Relaxed structures: Fm-3m Pt(111) on Pnma Ca2Sn(100)

14 cells of Pt(111) on 2 of Ca2Sn(100), with [1-21] along [010]; the film is strained by +4.6% and −2.1% in the plane and −1.5% along its normal. The learned potential PET-MAD placed the film on the substrate, for up to three pairs of terminations. DFT then relaxed up to 6 Å on each side of the interface, with the rest of the substrate held and the rest of the film rigid, and the same atoms of each slab alone.

The interface (Ca48Pt84Sn24), relaxed in r2SCAN+rVV10:
156
Lattice="5.0405 0 0 0 19.0629 0 0 0 48" pbc="T T F"
Ca 1.26 7.791 6.584
Ca 1.26 17.323 6.584
Ca 1.258 3.996 7.069
Ca 1.258 13.528 7.069
Sn 3.782 5.948 7.717
Sn 3.782 15.479 7.717
Sn 1.26 1.107 8.132
Sn 1.26 10.639 8.132
Ca 3.781 9.007 8.823
Ca 3.781 18.539 8.823
Ca 3.786 3.029 9.71
Ca 3.786 12.561 9.71
Ca 1.264 6.538 10.172
Ca 1.264 16.069 10.172
Ca 1.26 0.686 11.27
Ca 1.26 10.218 11.27
Sn 1.26 3.724 11.981
Sn 3.78 8.49 11.974
Sn 1.26 13.256 11.981
Sn 3.78 18.021 11.974
Ca 3.78 5.442 12.713
Ca 3.78 14.974 12.713
Ca 3.78 1.751 13.776
Ca 3.78 11.282 13.776
Ca 1.26 7.78 14.133
Ca 1.26 17.312 14.133
Ca 1.26 4.089 15.197
Ca 1.26 13.621 15.197
Sn 1.26 1.042 15.935
Sn 3.78 5.807 15.928
Sn 1.26 10.573 15.935
Sn 3.78 15.339 15.928
Ca 3.78 8.855 16.666
Ca 3.78 18.386 16.666
Ca 3.78 3.015 17.729
Ca 3.78 12.546 17.729
Ca 1.26 6.517 18.087
Ca 1.26 16.048 18.087
Ca 1.26 0.676 19.15
Ca 1.26 10.208 19.15
Sn 1.26 3.724 19.888
Sn 3.78 8.49 19.882
Sn 1.26 13.256 19.888
Sn 3.78 18.021 19.882
Ca 3.78 5.442 20.62
Ca 3.78 14.974 20.62
Ca 3.78 1.751 21.683
Ca 3.78 11.282 21.683
Ca 1.26 7.78 22.041
Ca 1.26 17.312 22.041
Ca 1.26 4.089 23.104
Ca 1.26 13.621 23.104
Sn 1.26 1.042 23.842
Sn 3.78 5.807 23.835
Sn 1.26 10.573 23.842
Sn 3.78 15.339 23.835
Ca 3.761 8.832 24.782
Ca 3.79 18.36 24.774
Ca 3.811 2.859 25.249
Ca 3.754 12.393 25.247
Ca 1.292 6.431 25.95
Ca 1.224 15.959 25.957
Sn 1.349 3.446 27.364
Sn 1.171 12.987 27.368
Ca 1.356 0.238 27.64
Ca 1.11 9.773 27.667
Sn 3.579 8.135 27.913
Sn 3.909 17.666 27.906
Ca 3.846 5.167 27.974
Ca 3.705 14.703 27.989
Ca 3.843 1.875 28.308
Ca 3.698 11.438 28.308
Pt 2.551 6.68 30.14
Pt 0.121 8.045 30.097
Pt 2.31 17.573 30.097
Pt 2.507 3.936 30.159
Pt 2.582 9.434 30.19
Pt 4.906 13.474 30.209
Pt 4.849 16.242 30.161
Pt 4.859 18.964 30.192
Pt 2.227 14.886 30.308
Pt 2.269 1.212 30.395
Pt 0.059 2.722 30.425
Pt 0.078 5.388 30.373
Pt 0.075 10.695 30.45
Pt 2.299 12.216 30.372
Pt 4.086 1.263 32.536
Pt 4.1 6.727 32.517
Pt 1.529 8.068 32.492
Pt 4 14.89 32.494
Pt 1.427 16.261 32.518
Pt 3.924 17.596 32.503
Pt 4.118 4.01 32.581
Pt 1.687 5.369 32.558
Pt 4.111 9.407 32.575
Pt 1.694 10.774 32.625
Pt 4.099 12.17 32.55
Pt 1.51 13.547 32.637
Pt 1.443 18.927 32.557
Pt 1.651 2.631 32.657
Pt 0.665 1.262 34.798
Pt 3.244 2.63 34.809
Pt 0.706 4.008 34.788
Pt 3.213 5.356 34.797
Pt 0.665 6.717 34.77
Pt 3.178 8.067 34.752
Pt 0.697 9.424 34.79
Pt 3.238 10.799 34.814
Pt 0.682 12.148 34.792
Pt 3.202 13.525 34.785
Pt 0.614 14.896 34.785
Pt 3.121 16.239 34.763
Pt 0.601 17.604 34.768
Pt 3.155 18.971 34.757
Pt 2.313 1.266 36.984
Pt 4.834 2.628 36.984
Pt 2.313 3.989 36.984
Pt 4.834 5.351 36.984
Pt 2.313 6.713 36.984
Pt 4.834 8.074 36.984
Pt 2.313 9.436 36.984
Pt 4.834 10.797 36.984
Pt 2.313 12.159 36.984
Pt 4.834 13.521 36.984
Pt 2.313 14.882 36.984
Pt 4.834 16.244 36.984
Pt 2.313 17.606 36.984
Pt 4.834 18.967 36.984
Pt 3.969 1.267 39.194
Pt 1.448 2.628 39.194
Pt 3.969 3.99 39.194
Pt 1.448 5.351 39.194
Pt 3.969 6.713 39.194
Pt 1.448 8.075 39.194
Pt 3.969 9.436 39.194
Pt 1.448 10.798 39.194
Pt 3.969 12.16 39.194
Pt 1.448 13.521 39.194
Pt 3.969 14.883 39.194
Pt 1.448 16.245 39.194
Pt 3.969 17.606 39.194
Pt 1.448 18.968 39.194
Pt 0.588 1.269 41.445
Pt 3.108 2.631 41.445
Pt 0.588 3.992 41.445
Pt 3.108 5.354 41.445
Pt 0.588 6.716 41.445
Pt 3.108 8.077 41.445
Pt 0.588 9.439 41.445
Pt 3.108 10.8 41.445
Pt 0.588 12.162 41.445
Pt 3.108 13.524 41.445
Pt 0.588 14.885 41.445
Pt 3.108 16.247 41.445
Pt 0.588 17.609 41.445
Pt 3.108 18.97 41.445

The strained slab of Fm-3m Pt(111) alone (Pt84), relaxed in r2SCAN+rVV10:
84
Lattice="5.0405 0 0 0 19.0629 0 0 0 25.6" pbc="T T F"
Pt 2.47 1.27 7.269
Pt 4.988 2.631 7.269
Pt 2.464 3.993 7.269
Pt 4.989 5.355 7.269
Pt 2.471 6.716 7.27
Pt 4.986 8.078 7.269
Pt 2.465 9.44 7.269
Pt 4.988 10.801 7.269
Pt 2.466 12.162 7.269
Pt 4.984 13.524 7.269
Pt 2.467 14.886 7.269
Pt 4.99 16.248 7.269
Pt 2.466 17.61 7.269
Pt 4.986 18.971 7.269
Pt 4.088 1.266 9.511
Pt 1.568 2.628 9.511
Pt 4.089 3.989 9.51
Pt 1.571 5.351 9.512
Pt 4.091 6.713 9.512
Pt 1.569 8.074 9.511
Pt 4.088 9.436 9.511
Pt 1.567 10.798 9.511
Pt 4.088 12.159 9.511
Pt 1.569 13.521 9.51
Pt 4.091 14.883 9.511
Pt 1.571 16.244 9.512
Pt 4.09 17.606 9.511
Pt 1.568 18.968 9.51
Pt 0.685 1.263 11.71
Pt 3.205 2.625 11.71
Pt 0.685 3.987 11.711
Pt 3.207 5.348 11.711
Pt 0.687 6.71 11.711
Pt 3.206 8.072 11.711
Pt 0.685 9.433 11.71
Pt 3.205 10.795 11.71
Pt 0.685 12.157 11.71
Pt 3.206 13.518 11.711
Pt 0.687 14.88 11.711
Pt 3.207 16.241 11.711
Pt 0.686 17.603 11.711
Pt 3.205 18.965 11.71
Pt 2.331 1.263 13.905
Pt 4.851 2.624 13.905
Pt 2.331 3.986 13.905
Pt 4.851 5.347 13.905
Pt 2.331 6.709 13.905
Pt 4.851 8.071 13.905
Pt 2.331 9.432 13.905
Pt 4.851 10.794 13.905
Pt 2.331 12.156 13.905
Pt 4.851 13.517 13.905
Pt 2.331 14.879 13.905
Pt 4.851 16.241 13.905
Pt 2.331 17.602 13.905
Pt 4.851 18.964 13.905
Pt 3.986 1.263 16.114
Pt 1.466 2.625 16.114
Pt 3.986 3.986 16.114
Pt 1.466 5.348 16.114
Pt 3.986 6.71 16.114
Pt 1.466 8.071 16.114
Pt 3.986 9.433 16.114
Pt 1.466 10.795 16.114
Pt 3.986 12.156 16.114
Pt 1.466 13.518 16.114
Pt 3.986 14.88 16.114
Pt 1.466 16.241 16.114
Pt 3.986 17.603 16.114
Pt 1.466 18.964 16.114
Pt 0.605 1.266 18.365
Pt 3.125 2.627 18.365
Pt 0.605 3.989 18.365
Pt 3.125 5.35 18.365
Pt 0.605 6.712 18.365
Pt 3.125 8.074 18.365
Pt 0.605 9.435 18.365
Pt 3.125 10.797 18.365
Pt 0.605 12.159 18.365
Pt 3.125 13.52 18.365
Pt 0.605 14.882 18.365
Pt 3.125 16.244 18.365
Pt 0.605 17.605 18.365
Pt 3.125 18.967 18.365
